Relaxed structures from a DFT study of Ruddlesden-Popper Sr3Ti2O7 with 2 Ba for Sr in 2 formula units; lowest arrangement found, stress-free

They can include metastable forms, forms that only their symmetry keeps from distorting, and reference structures, such as a clean host or a free molecule. Many lattices were held, and may come from another functional. Learned potentials proposed many of the starting structures, and made any amorphous part.

A crystal, started in the Ruddlesden–Popper n = 2 structure (BaSr2Ti2O7), relaxed in PBEsol with the lattice free:
{"group": "I4/mmm", "cell": {"a": 3.925, "c": 20.386}, "sites": [["Ba", "2a", 0, 0, 0], ["O", "2b", 0, 0, 0.5], ["O", "4e", 0, 0, 0.3052], ["O", "8g", 0, 0.5, 0.0997], ["Sr", "4e", 0, 0, 0.1847], ["Ti", "4e", 0, 0, 0.3998]]}

A crystal, started in the Ruddlesden–Popper n = 2 structure (BaSr2Ti2O7), relaxed in r2SCAN+rVV10 with the lattice free:
{"group": "I4/mmm", "cell": {"a": 3.932, "c": 20.473}, "sites": [["Ba", "2a", 0, 0, 0], ["O", "2b", 0, 0, 0.5], ["O", "4e", 0, 0, 0.3055], ["O", "8g", 0, 0.5, 0.0998], ["Sr", "4e", 0, 0, 0.1849], ["Ti", "4e", 0, 0, 0.3998]]}

A crystal, started in the Ruddlesden–Popper n = 2 structure (BaSr2Ti2O7), relaxed in LDA with the lattice free:
{"group": "I4/mmm", "cell": {"a": 3.889, "c": 20.2}, "sites": [["Ba", "2a", 0, 0, 0], ["O", "2b", 0, 0, 0.5], ["O", "4e", 0, 0, 0.305], ["O", "8g", 0, 0.5, 0.0997], ["Sr", "4e", 0, 0, 0.1848], ["Ti", "4e", 0, 0, 0.3998]]}
